Relaxed structures from a DFT study of interstitial H near the interface of amorphous Al2O3 on bixbyite In2O3(001)

They can include metastable forms and reference structures, such as a clean host or a free molecule. Learned potentials proposed many of the starting structures, and made any amorphous part.

A periodic cell (Al88HIn96O276, charge +1), relaxed in HSE06:
461
Lattice="10.1571 10.1571 0 -10.1571 10.1571 0 0 0 26.5713" pbc="T T T"
O -0.574 13.385 0.002
O -3.716 3.993 0.175
O -3.714 14.152 0.177
O 1.948 4.501 0.264
O 1.946 14.656 0.262
O -6.287 9.495 0.365
O 3.868 9.493 0.363
In -7.477 7.785 0.947
In 2.678 7.785 0.95
In -2.289 2.692 1.118
In 0.083 4.957 1.081
In -2.549 7.763 1.144
In 7.607 7.762 1.147
In 0.21 9.842 1.076
In -2.289 12.85 1.124
In 0.083 15.114 1.084
In 0.209 20.001 1.071
In 2.711 2.795 1.244
In 5.289 10.736 1.248
In 2.708 12.95 1.241
In -4.805 5.437 1.266
In 5.351 5.439 1.268
In -4.868 10.739 1.254
O -0.848 1.246 2.102
O 1.191 6.433 2.145
O -3.844 9.101 2.134
O 6.309 9.097 2.136
O -0.848 11.402 2.108
O 1.193 16.591 2.142
O 4.188 14.207 2.244
O -6.152 6.798 2.328
O 4.002 6.799 2.331
O -5.963 14.207 2.251
O -8.446 9.175 2.414
O 1.711 9.172 2.418
O -1.42 4.136 2.483
O -3.363 6.348 2.525
O -1.085 8.669 2.477
O -1.422 14.292 2.493
O -3.368 16.505 2.535
O -1.087 18.829 2.474
O -6.494 11.507 2.559
O 3.659 11.504 2.555
O -3.661 11.898 2.644
O 6.493 11.891 2.631
O 1.372 3.633 2.688
O 1.368 13.792 2.686
In 2.647 5.249 3.315
In -2.334 10.285 3.328
In 7.82 10.288 3.322
In 2.651 15.405 3.31
In 0.477 7.761 3.646
In 0.481 17.925 3.639
In -0.186 2.679 3.678
In -4.637 7.765 3.659
In 5.514 7.768 3.666
In -0.181 12.833 3.682
In -5.244 12.843 3.775
In 4.909 12.841 3.764
In -7.497 10.317 3.989
In 2.661 10.316 3.991
In -2.369 5.225 4.059
In -2.369 15.388 4.065
O 1.342 1.704 4.834
O -1.052 6.807 4.804
O -6.152 8.728 4.751
O 4.004 8.726 4.764
O 1.345 11.861 4.839
O 6.436 13.841 4.829
O -1.049 16.971 4.793
O 3.656 4.145 4.916
O 1.726 6.36 4.883
O -3.366 9.187 4.852
O 6.782 9.197 4.855
O -1.412 11.435 4.875
O 8.74 11.434 4.867
O -3.72 13.844 4.875
O 3.651 14.298 4.916
O 1.733 16.523 4.873
O -3.843 6.439 5.232
O 6.319 6.44 5.248
O -8.905 9.115 5.207
O 1.251 9.113 5.207
O -0.957 4.035 5.26
O -6.063 11.494 5.286
O 4.092 11.495 5.281
O -0.96 14.198 5.27
In 0.15 0.504 6.215
In -2.387 2.699 6.226
In 2.672 2.71 6.215
In 0.153 5.587 6.219
In -7.484 7.782 6.209
In -2.406 7.775 6.203
In 2.663 7.78 6.213
In 7.758 7.8 6.189
In -4.934 9.95 6.188
In 5.223 9.971 6.207
In 0.155 10.654 6.219
In -2.368 12.857 6.235
In 2.681 12.866 6.227
In -4.947 15.065 6.249
In 5.213 15.06 6.239
In 0.173 15.754 6.2
O -3.805 11.502 7.149
O 1.266 4.054 7.209
O -6.067 6.441 7.198
O 4.088 6.436 7.212
O -0.976 9.122 7.172
O 6.334 11.517 7.183
O 1.257 14.214 7.208
O -0.981 19.291 7.17
O -6.514 9.207 7.542
O 3.636 9.207 7.542
O -1.408 16.545 7.521
O -1.045 1.732 7.637
O -3.37 4.124 7.558
O -1.429 6.364 7.553
O 1.333 6.818 7.648
O 6.408 8.746 7.631
O -3.753 8.751 7.616
O -8.445 11.445 7.586
O 1.706 11.448 7.586
O -1.046 11.889 7.648
O 1.336 16.982 7.639
O -6.138 13.817 7.665
O 4.013 13.827 7.682
O -3.378 14.268 7.655
In 2.672 5.246 8.436
In -2.398 10.304 8.39
In 7.748 10.335 8.399
In 2.671 15.404 8.434
In -5.3 7.79 8.745
In 4.855 7.803 8.736
In -4.619 12.771 8.693
In -0.194 17.971 8.74
In 0.492 2.707 8.759
In -0.215 7.782 8.755
In 0.48 12.872 8.758
In 5.563 12.865 8.775
In -2.336 15.456 9.036
In -2.396 5.248 9.087
In -7.488 10.319 9.101
In 2.671 10.334 9.1
O 6.417 6.746 9.818
O -3.752 6.824 9.833
O -1.043 3.669 9.867
O 1.319 8.776 9.878
O -1.44 9.209 9.93
O 8.718 9.212 9.922
O -3.364 11.441 9.917
O 6.782 11.448 9.937
O -6.14 11.886 9.937
O 4 11.89 9.931
O -1.132 13.849 9.856
O 1.324 18.925 9.888
O 1.713 4.133 9.984
O 3.615 6.422 9.967
O 1.658 14.29 9.977
O 3.62 16.542 9.96
O -3.793 4.068 10.3
O -0.97 6.438 10.323
O -6.079 9.152 10.309
O 4.087 9.152 10.311
O -0.964 16.603 10.309
O 1.251 1.368 10.351
O 1.222 11.535 10.35
O -4.023 14.063 10.459
H -4.707 13.722 11.085
In -2.381 2.719 11.278
In 2.661 2.682 11.349
In 0.13 4.887 11.296
In -4.919 5.605 11.276
In 5.189 5.778 11.321
In -7.479 7.822 11.301
In -2.441 7.788 11.276
In 7.739 7.807 11.272
In 2.65 7.854 11.302
In 0.111 9.992 11.297
In -4.972 10.673 11.329
In 5.188 10.697 11.324
In -2.314 12.79 11.285
In 2.663 12.842 11.345
In 0.121 15.049 11.313
In 0.119 20.163 11.304
O -5.977 14.206 12.125
O -3.87 9.141 12.228
O 6.289 9.137 12.213
O 4.115 14.198 12.157
O 1.227 6.439 12.344
O 1.223 16.589 12.347
O -0.986 1.376 12.37
O -0.977 11.512 12.392
O -1.403 4.123 12.631
O -3.367 6.365 12.597
O -1.074 8.772 12.627
O -3.75 11.976 12.613
O 6.412 11.971 12.63
O -1.427 14.269 12.619
O -3.363 16.549 12.591
O -1.06 18.935 12.625
O 1.36 3.662 12.743
O -6.136 6.873 12.678
O 3.994 6.916 12.714
O -8.476 9.196 12.652
O 1.664 9.205 12.658
O 1.335 13.812 12.741
O -6.539 11.479 12.837
O 3.613 11.464 12.838
In 2.709 5.279 13.392
In -2.495 10.272 13.448
In 7.671 10.295 13.426
In 2.728 15.429 13.383
In 0.377 7.755 13.795
In 0.389 17.91 13.794
In -0.169 2.73 13.915
In -4.648 7.731 13.933
In -5.243 12.87 13.889
In -0.161 12.886 13.93
In 4.911 12.886 13.86
In 5.518 7.765 13.959
In -2.294 5.306 14.146
In -2.296 15.462 14.142
In -7.599 10.215 14.282
In 2.56 10.22 14.286
O 3.798 4.233 14.786
O 3.803 14.39 14.802
O -1.251 17.138 14.842
O -1.249 6.98 14.853
O -3.182 8.938 14.882
O 6.996 8.957 14.874
O -5.992 9.049 14.973
O 4.165 9.055 14.991
O 1.055 1.407 15.066
O -3.446 3.567 15.085
O 1.053 11.559 15.075
O -3.45 13.719 15.089
O -4.05 6.133 15.245
O 6.104 6.128 15.23
O 2.147 6.276 15.249
O -1.484 11.275 15.197
O 8.672 11.282 15.194
O -4.344 11.382 15.197
O 5.795 11.398 15.205
O 2.142 16.434 15.247
O -0.819 4.162 15.319
O -0.827 14.32 15.319
O 1.101 8.898 15.428
O 1.098 19.06 15.426
Al -2.904 12.152 15.795
Al 7.247 12.155 15.79
Al 8.01 8.066 15.947
Al -2.159 8.057 15.952
Al -0.018 0.171 16.086
Al -5.376 10.281 16.084
Al -0.016 10.319 16.093
Al 4.773 10.298 16.096
O -6.811 11.319 16.226
O 3.331 11.314 16.246
Al -4.127 4.734 16.261
Al 3.051 4.915 16.28
Al -4.122 14.895 16.262
Al 3.048 15.07 16.281
O 1.595 3.857 16.404
O 1.587 14.013 16.404
Al 1.919 2.082 16.716
Al 0.046 4.759 16.715
Al 1.668 7.276 16.676
Al 1.912 12.24 16.727
Al 0.042 14.918 16.715
Al 1.666 17.429 16.676
O -1.019 9.05 16.916
O -1.016 19.214 16.916
O -5.532 14.246 17.105
O 4.625 14.247 17.115
O 0.103 6.49 17.184
O 0.095 16.649 17.18
O 7.063 7.594 17.349
O -2.696 4.87 17.396
O -3.093 7.593 17.362
O -2.694 15.028 17.395
O 0.646 1.064 17.522
O 0.636 11.221 17.528
O 2.847 6.106 17.636
O -4.587 9.89 17.584
O 5.573 9.892 17.586
O -2.86 12.214 17.558
O 7.3 12.212 17.556
O 2.838 16.258 17.639
O 1.46 8.484 18.022
O 1.462 18.638 18.02
O -0.395 3.924 18.308
O -0.398 14.084 18.309
Al -2.161 3.465 18.417
Al -2.564 6.313 18.409
Al -0.296 8.135 18.361
Al -2.161 13.622 18.419
Al -2.56 16.476 18.402
Al -0.294 18.298 18.361
O 2.454 2.771 18.454
O 2.45 12.931 18.458
Al -4.302 8.288 18.582
Al 5.857 8.291 18.578
Al -5.985 13.358 18.558
Al 4.17 13.357 18.562
Al -3.654 10.967 18.722
Al 6.507 10.968 18.721
O -6.016 7.98 18.969
O 4.142 7.986 18.969
Al 1.099 3.585 19.344
Al -7.555 8.705 19.348
Al 2.601 8.707 19.349
Al -9.391 10.86 19.267
Al 0.76 10.858 19.271
Al 1.096 13.743 19.348
Al 3.355 6.213 19.396
O -3.942 6.592 19.407
O 6.217 6.593 19.398
O -1.251 6.95 19.449
O -5.15 11.968 19.376
O 5.006 11.966 19.377
Al 3.349 16.365 19.398
O -1.251 17.112 19.447
O -3.34 9.406 19.598
O 6.826 9.404 19.592
O -0.418 9.536 19.602
O -0.413 19.696 19.6
O -3.221 3.906 19.725
O 4.293 4.565 19.651
O -3.223 14.064 19.724
O 4.29 14.719 19.657
O -7.695 10.414 19.759
O 2.458 10.415 19.762
O -2.443 11.602 20.041
O 7.716 11.601 20.042
O 0.305 2.19 20.158
O 1.887 4.878 20.24
O 0.301 12.348 20.16
O 1.882 15.038 20.241
O 2.117 7.322 20.304
O 2.116 17.48 20.307
Al -4.211 5.314 20.602
Al -4.21 15.474 20.598
Al -1.918 9.833 20.657
Al 8.243 9.834 20.656
Al -6.224 11.173 20.777
Al 3.933 11.174 20.777
Al -3.666 12.727 20.921
Al 6.494 12.726 20.922
O -5.869 6.259 21.216
O 4.291 6.263 21.21
Al -1.585 6.784 21.256
Al -1.585 16.942 21.255
Al 3.694 4.244 21.413
Al 3.696 14.401 21.419
O -7.056 12.638 21.507
O 3.102 12.638 21.509
Al -0.89 2.267 21.557
Al 1.673 6.163 21.639
Al -0.893 12.424 21.559
Al 1.672 16.321 21.641
O -2.842 5.677 21.737
O -4.623 11.39 21.737
O 5.535 11.389 21.737
O -2.843 15.836 21.734
O -2.255 8.373 21.797
O 7.903 8.374 21.796
O -6.415 9.503 21.781
O 3.742 9.503 21.78
O -4.705 14.107 21.788
O 5.454 14.105 21.791
O -0.095 6.12 21.998
O -0.974 10.694 22.013
O 9.186 10.694 22.012
O -0.097 16.277 21.998
O -2.393 2.946 22.111
O -2.396 13.104 22.11
Al -6.165 7.72 22.195
Al 3.993 7.721 22.194
O 0.152 3.393 22.492
O 0.149 13.55 22.492
O 2.495 4.677 22.679
O 2.492 14.833 22.681
Al 1.829 2.865 22.81
Al 1.826 13.021 22.81
O 2.41 7.351 22.866
O 2.408 17.509 22.868
O -8.654 11.139 22.953
O 1.501 11.138 22.952
Al -3.207 4.243 23.088
Al -3.209 14.401 23.087
Al -7.211 10.163 23.21
Al 2.944 10.163 23.209
Al -3.211 8.311 23.34
Al 6.948 8.309 23.339
Al 0.015 0.09 23.405
Al -0.181 4.959 23.398
Al 0.013 10.247 23.405
Al -0.183 15.116 23.398
O -4.927 7.738 23.484
O 5.231 7.738 23.483
Al -4.422 11.36 23.482
Al 5.735 11.358 23.482
O 0.126 8.588 23.965
O -3.252 10.036 23.983
O 6.906 10.034 23.981
O 0.126 18.745 23.965
O -6.04 11.09 24.133
O 4.117 11.088 24.131
O -1.71 4.697 24.164
O -4.019 5.395 24.181
O -3.988 12.898 24.176
O 6.169 12.897 24.176
O -1.711 14.853 24.164
O -4.019 15.553 24.182
O -2.198 7.412 24.441
O -2.197 17.567 24.441
Al 1.77 7.711 24.543
Al 1.77 17.87 24.544
O 1.647 3.166 24.591
O 0.873 5.883 24.56
O 1.644 13.322 24.592
O 0.87 16.04 24.56
O -7.646 9.36 24.664
O 2.51 9.36 24.662
O -0.66 1.065 24.785
O -0.663 11.224 24.785
Al -5.318 6.359 24.897
Al 4.839 6.36 24.898
Al 2.327 4.872 25.156
Al -2.647 5.837 25.242
Al 2.325 15.028 25.154
Al -2.648 15.993 25.244
O 4.109 4.596 25.298
O 4.107 14.752 25.293
Al -0.693 7.799 25.403
Al -2.227 10.519 25.38
Al 7.932 10.517 25.378
Al -0.693 17.955 25.403
O 3.147 6.824 25.466
O 3.147 16.981 25.466
Al 0.472 2.266 25.578
Al 0.469 12.423 25.58
Al -4.89 13.437 25.584
Al 5.264 13.436 25.581
Al -6.925 10.644 25.757
Al 3.231 10.642 25.756
O -4.123 6.727 26.296
O 6.034 6.727 26.298
O 0.889 8.091 26.337
O -1.533 9.165 26.322
O 8.623 9.163 26.321
O 0.889 18.249 26.336
O -5.939 12.174 26.443
O 4.216 12.173 26.44
O -1.357 6.361 26.542
O -8.564 11.343 26.536
O -3.204 11.325 26.538
O 1.59 11.342 26.536
O 6.952 11.323 26.532
O -1.359 16.516 26.545
O -0.573 3.229 26.567

A periodic cell (Al88HIn96O276, net moment 1 μB), relaxed in HSE06:
461
Lattice="10.1571 10.1571 0 -10.1571 10.1571 0 0 0 26.5713" pbc="T T T"
O -3.714 3.993 0.174
O -3.717 14.15 0.176
O 1.944 4.494 0.258
O 1.945 14.651 0.256
O -6.287 9.489 0.36
O 3.87 9.49 0.361
In -7.479 7.781 0.952
In 2.678 7.782 0.955
In -2.288 2.69 1.125
In 0.085 4.951 1.088
In -2.545 7.76 1.149
In 7.611 7.761 1.148
In 0.211 9.84 1.078
In -2.289 12.847 1.122
In 0.085 15.109 1.085
In 0.21 19.998 1.077
In 2.71 2.793 1.244
In 2.711 12.949 1.242
In -4.802 5.437 1.272
In 5.354 5.439 1.272
In -4.867 10.733 1.251
In 5.289 10.734 1.251
O -0.846 1.244 2.104
O 1.194 6.432 2.144
O -3.844 9.096 2.133
O 6.313 9.097 2.133
O -0.846 11.4 2.1
O 1.194 16.589 2.141
O -5.968 14.208 2.244
O 4.19 14.205 2.242
O -6.151 6.796 2.33
O 4.006 6.798 2.332
O -8.444 9.171 2.413
O 1.713 9.172 2.417
O -1.418 4.134 2.485
O -3.36 6.346 2.528
O -1.082 8.667 2.477
O -6.496 11.503 2.55
O -1.418 14.292 2.482
O -3.361 16.506 2.528
O -1.083 18.825 2.475
O 3.662 11.502 2.553
O -3.66 11.889 2.631
O 6.495 11.889 2.632
O 1.369 3.634 2.685
O 1.37 13.791 2.682
In 2.65 5.247 3.323
In -2.333 10.284 3.33
In 7.823 10.285 3.33
In 2.651 15.402 3.318
In 0.478 17.917 3.649
In -0.179 2.676 3.689
In -4.635 7.766 3.67
In 0.481 7.761 3.653
In 5.521 7.77 3.671
In -0.178 12.831 3.684
In -5.241 12.843 3.765
In 4.912 12.84 3.768
In -7.495 10.313 3.992
In 2.664 10.315 3.996
In -2.364 5.227 4.066
In -2.364 15.386 4.062
O 1.351 1.702 4.84
O -1.049 6.809 4.806
O -6.152 8.726 4.757
O 4.005 8.73 4.759
O 1.351 11.86 4.837
O -3.714 13.846 4.827
O 6.441 13.84 4.829
O -1.051 16.967 4.805
O 3.657 4.136 4.917
O 1.729 6.361 4.882
O -3.366 9.188 4.853
O 6.789 9.193 4.856
O -1.406 11.433 4.864
O 8.745 11.434 4.869
O 3.657 14.296 4.912
O 1.724 16.513 4.877
O -3.837 6.439 5.235
O 6.319 6.443 5.234
O -8.906 9.111 5.202
O 1.253 9.113 5.208
O -0.952 4.036 5.261
O -6.055 11.49 5.263
O 4.099 11.494 5.279
O -0.949 14.195 5.255
In 0.15 0.495 6.223
In -2.382 2.699 6.233
In 2.686 2.706 6.234
In 0.157 5.588 6.227
In -7.491 7.768 6.21
In -2.403 7.78 6.213
In 2.672 7.782 6.218
In 7.753 7.783 6.213
In -4.927 9.96 6.205
In 5.227 9.97 6.212
In 0.157 10.655 6.225
In -2.369 12.863 6.227
In 2.686 12.864 6.231
In -4.937 15.065 6.243
In 5.219 15.057 6.242
In 0.155 15.745 6.227
O 1.27 4.051 7.21
O -6.064 6.432 7.197
O 4.095 6.448 7.198
O -0.976 9.123 7.174
O -3.779 11.516 7.158
O 6.339 11.521 7.182
O 1.269 14.208 7.207
O -0.977 19.28 7.175
O -6.534 9.172 7.543
O 3.641 9.209 7.545
O -1.045 1.73 7.639
O -3.361 4.127 7.558
O -1.426 6.365 7.555
O 1.333 6.82 7.645
O -3.755 8.756 7.619
O 6.407 8.757 7.622
O -8.462 11.438 7.588
O 1.719 11.442 7.586
O -1.03 11.888 7.637
O -3.361 14.282 7.559
O -1.428 16.522 7.553
O 1.33 16.971 7.644
H -5.993 11.415 7.695
O -6.131 13.848 7.682
O 4.025 13.822 7.675
In 2.677 5.253 8.441
In -2.399 10.328 8.399
In 7.752 10.329 8.402
In 2.681 15.402 8.436
In 0.492 2.709 8.768
In -5.299 7.792 8.751
In -0.209 7.789 8.762
In 4.861 7.8 8.752
In -4.581 12.87 8.781
In 0.5 12.865 8.765
In 5.571 12.865 8.778
In -0.209 17.946 8.76
In -2.391 5.251 9.092
In -7.482 10.328 9.113
In 2.677 10.327 9.108
In -2.389 15.409 9.093
O -3.746 6.829 9.833
O 6.411 6.829 9.833
O -1.046 3.671 9.87
O 1.326 8.764 9.888
O -1.435 9.218 9.927
O 8.723 9.216 9.927
O 6.791 11.449 9.938
O -3.368 11.451 9.93
O 4.016 11.893 9.932
O -1.042 13.826 9.868
O 1.326 18.922 9.889
O 1.702 4.136 9.985
O 3.632 6.395 9.963
O -6.141 11.912 9.975
O 1.709 14.289 9.981
O 3.631 16.549 9.961
O -3.791 4.073 10.3
O -0.968 6.441 10.327
O -6.074 9.164 10.312
O 4.083 9.16 10.315
O -3.788 14.231 10.302
O -0.966 16.596 10.325
O 1.252 1.369 10.356
O 1.253 11.525 10.354
In -2.379 2.721 11.281
In 0.135 4.889 11.304
In -4.912 5.613 11.278
In 5.245 5.614 11.279
In -7.476 7.829 11.301
In -2.436 7.801 11.272
In 2.681 7.83 11.302
In 7.722 7.8 11.272
In 0.117 10.005 11.3
In -4.965 10.698 11.332
In 5.193 10.697 11.324
In 2.679 12.846 11.345
In -2.377 12.876 11.28
In 0.137 15.043 11.301
In 0.116 20.162 11.3
In 2.671 2.695 11.361
O -3.869 9.148 12.223
O 6.289 9.147 12.222
O -6.025 14.209 12.173
O 4.132 14.203 12.166
O 1.233 6.436 12.349
O 1.234 16.591 12.347
O -0.986 1.377 12.375
O -0.986 11.534 12.373
O -1.408 4.127 12.634
O -3.361 6.376 12.597
O -1.066 8.779 12.625
O -3.739 11.976 12.634
O 6.416 11.976 12.633
O -1.406 14.283 12.633
O -3.36 16.532 12.597
O -1.065 18.936 12.626
O -6.131 6.881 12.68
O 4.026 6.883 12.681
O -8.48 9.197 12.657
O 1.676 9.198 12.657
O 1.353 13.813 12.744
O 1.349 3.661 12.752
O 3.62 11.47 12.842
O -6.54 11.472 12.856
In 2.736 5.281 13.387
In -2.485 10.292 13.428
In 7.672 10.292 13.427
In 2.734 15.433 13.382
In 0.385 7.756 13.786
In 0.387 17.912 13.785
In -0.169 2.731 13.914
In -4.639 7.749 13.925
In 5.519 7.75 13.924
In -5.24 12.894 13.861
In -0.166 12.889 13.911
In 4.916 12.891 13.857
In -2.289 5.315 14.144
In -2.288 15.471 14.144
In -7.594 10.218 14.283
In 2.563 10.219 14.279
O 3.819 4.249 14.812
O 3.816 14.403 14.808
O -1.243 6.988 14.853
O -3.173 8.957 14.873
O 6.985 8.957 14.873
O -1.242 17.145 14.852
O -5.989 9.05 14.982
O 4.168 9.052 14.98
O 1.054 1.406 15.073
O -3.443 3.572 15.086
O 1.055 11.563 15.07
O -3.443 13.729 15.086
O -4.043 6.145 15.244
O 6.116 6.146 15.244
O -1.484 11.282 15.199
O 8.672 11.282 15.199
O -4.36 11.404 15.21
O 5.796 11.404 15.208
O 2.142 16.433 15.249
O -0.819 4.164 15.325
O 2.142 6.277 15.252
O -0.818 14.32 15.323
O 1.101 8.898 15.431
O 1.101 19.054 15.431
Al -2.907 12.159 15.789
Al 7.248 12.159 15.789
Al -2.158 8.068 15.944
Al 7.999 8.068 15.943
Al -0.019 0.17 16.087
Al -5.379 10.291 16.087
Al -0.019 10.327 16.085
Al 4.778 10.291 16.085
O 3.335 11.31 16.247
Al -4.132 4.741 16.252
Al 3.05 4.923 16.284
O -6.822 11.309 16.251
Al -4.133 14.899 16.251
Al 3.05 15.08 16.281
O 1.596 3.86 16.415
O 1.596 14.017 16.413
Al 1.915 2.082 16.719
Al 0.049 4.766 16.714
Al 1.664 7.288 16.667
Al 1.915 12.239 16.718
Al 0.05 14.923 16.713
Al 1.665 17.445 16.665
O -1.019 9.057 16.915
O -1.019 19.213 16.915
O -5.528 14.253 17.121
O 4.628 14.252 17.118
O 0.102 6.497 17.188
O 0.103 16.654 17.187
O -2.7 4.876 17.394
O -3.092 7.603 17.358
O 7.065 7.604 17.358
O -2.7 15.033 17.393
O 0.637 1.067 17.526
O 0.638 11.224 17.524
O 2.845 6.114 17.64
O -4.585 9.895 17.586
O 5.571 9.895 17.585
O -2.855 12.215 17.558
O 7.301 12.216 17.557
O 2.846 16.27 17.638
O 1.46 8.489 18.023
O 1.461 18.646 18.022
O -0.398 3.932 18.31
O -0.397 14.089 18.309
Al -2.163 3.473 18.41
Al -2.565 6.321 18.401
Al -0.296 8.137 18.355
Al -2.163 13.631 18.41
Al -2.566 16.478 18.4
Al -0.296 18.293 18.354
O 2.452 2.77 18.462
O 2.452 12.927 18.461
Al -4.302 8.295 18.577
Al 5.855 8.295 18.577
Al -5.987 13.358 18.56
Al 4.17 13.358 18.558
Al -3.648 10.97 18.719
Al 6.508 10.97 18.718
O -6.014 7.989 18.974
O 4.143 7.989 18.975
Al 1.096 3.585 19.344
Al -7.557 8.707 19.348
Al 2.6 8.707 19.349
Al -9.395 10.859 19.266
Al 0.762 10.859 19.265
Al 1.096 13.742 19.343
Al 3.357 6.215 19.395
O -3.944 6.593 19.401
O 6.213 6.593 19.401
O -1.254 6.953 19.447
O -5.147 11.97 19.381
O 5.009 11.97 19.38
Al 3.357 16.373 19.393
O -1.255 17.11 19.446
O -3.337 9.407 19.596
O 6.82 9.408 19.596
O -0.416 9.537 19.601
O -0.416 19.693 19.601
O -3.222 3.905 19.724
O 4.29 4.564 19.657
O -3.222 14.062 19.724
O 4.29 14.721 19.655
O -7.698 10.415 19.763
O 2.459 10.415 19.763
O -2.44 11.6 20.047
O 7.716 11.6 20.046
O 0.301 2.189 20.158
O 1.882 4.877 20.244
O 0.301 12.346 20.157
O 1.883 15.033 20.244
O 2.117 7.322 20.305
O 2.117 17.479 20.304
Al -4.212 5.313 20.596
Al -4.212 15.47 20.595
Al -1.916 9.832 20.655
Al 8.241 9.832 20.654
Al -6.225 11.173 20.776
Al 3.932 11.174 20.776
Al -3.668 12.725 20.919
Al 6.489 12.725 20.919
O -5.868 6.261 21.214
O 4.289 6.261 21.214
Al -1.587 6.783 21.252
Al -1.588 16.94 21.251
Al 3.692 4.244 21.415
Al 3.691 14.402 21.413
O -7.056 12.637 21.509
O 3.1 12.637 21.509
Al -0.897 2.264 21.551
Al 1.67 6.162 21.638
Al -0.898 12.421 21.55
Al 1.671 16.319 21.637
O -2.844 5.677 21.733
O -4.624 11.388 21.738
O 5.533 11.388 21.738
O -2.845 15.834 21.733
O -2.256 8.372 21.796
O 7.901 8.372 21.795
O -6.415 9.502 21.781
O 3.741 9.502 21.78
O -4.706 14.106 21.789
O 5.451 14.106 21.788
O -0.098 6.12 21.996
O -0.973 10.692 22.013
O 9.183 10.693 22.012
O -0.098 16.277 21.995
O -2.399 2.945 22.11
O -2.399 13.102 22.111
Al -6.166 7.72 22.193
Al 3.99 7.72 22.193
O 0.146 3.391 22.488
O 0.146 13.548 22.487
O 2.491 4.676 22.681
O 2.491 14.833 22.681
Al 1.823 2.863 22.807
Al 1.823 13.019 22.806
O 2.407 7.35 22.867
O 2.407 17.508 22.866
O -8.656 11.136 22.951
O 1.501 11.136 22.951
Al -3.211 4.243 23.085
Al -3.211 14.4 23.086
Al -7.212 10.163 23.209
Al 2.945 10.163 23.209
Al -3.211 8.308 23.339
Al 6.945 8.309 23.338
Al 0.013 0.089 23.404
Al -0.185 4.957 23.395
Al 0.013 10.246 23.404
Al -0.185 15.114 23.394
O -4.928 7.738 23.483
O 5.229 7.739 23.483
Al -4.422 11.358 23.482
Al 5.735 11.358 23.481
O 0.125 8.587 23.964
O -3.251 10.034 23.981
O 6.906 10.035 23.981
O 0.124 18.744 23.963
O -6.04 11.086 24.132
O 4.117 11.086 24.132
O -1.713 4.696 24.162
O -4.02 5.396 24.179
O -3.99 12.898 24.175
O 6.167 12.897 24.175
O -1.713 14.854 24.162
O -4.021 15.553 24.179
O -2.198 7.41 24.441
O -2.199 17.568 24.44
Al 1.769 7.71 24.544
Al 1.769 17.867 24.544
O 1.642 3.163 24.587
O 0.87 5.88 24.557
O 1.643 13.319 24.587
O 0.87 16.037 24.556
O -7.648 9.358 24.661
O 2.51 9.358 24.662
O -0.662 1.065 24.783
O -0.661 11.221 24.784
Al -5.32 6.356 24.897
Al 4.837 6.356 24.898
Al 2.325 15.025 25.149
Al 2.324 4.868 25.151
Al -2.65 5.835 25.243
Al -2.65 15.994 25.242
O 4.106 4.592 25.29
O 4.107 14.748 25.29
Al -0.694 7.796 25.403
Al -2.225 10.516 25.379
Al 7.931 10.517 25.378
Al -0.694 17.954 25.402
O 3.146 6.821 25.464
O 3.146 16.977 25.463
Al 0.47 2.264 25.579
Al 0.471 12.421 25.579
Al -4.893 13.435 25.584
Al 5.265 13.434 25.583
Al -6.926 10.641 25.757
Al 3.231 10.64 25.757
O -4.124 6.724 26.295
O 6.033 6.724 26.295
O 0.89 8.088 26.335
O -1.533 9.162 26.322
O 8.624 9.163 26.321
O 0.889 18.245 26.333
O -5.941 12.171 26.439
O 4.217 12.171 26.44
O -1.358 6.358 26.541
O -8.566 11.34 26.533
O -3.207 11.324 26.529
O 1.592 11.34 26.533
O 6.951 11.324 26.531
O -1.359 16.516 26.54
O -0.575 3.226 26.568
O -0.576 13.384 26.566
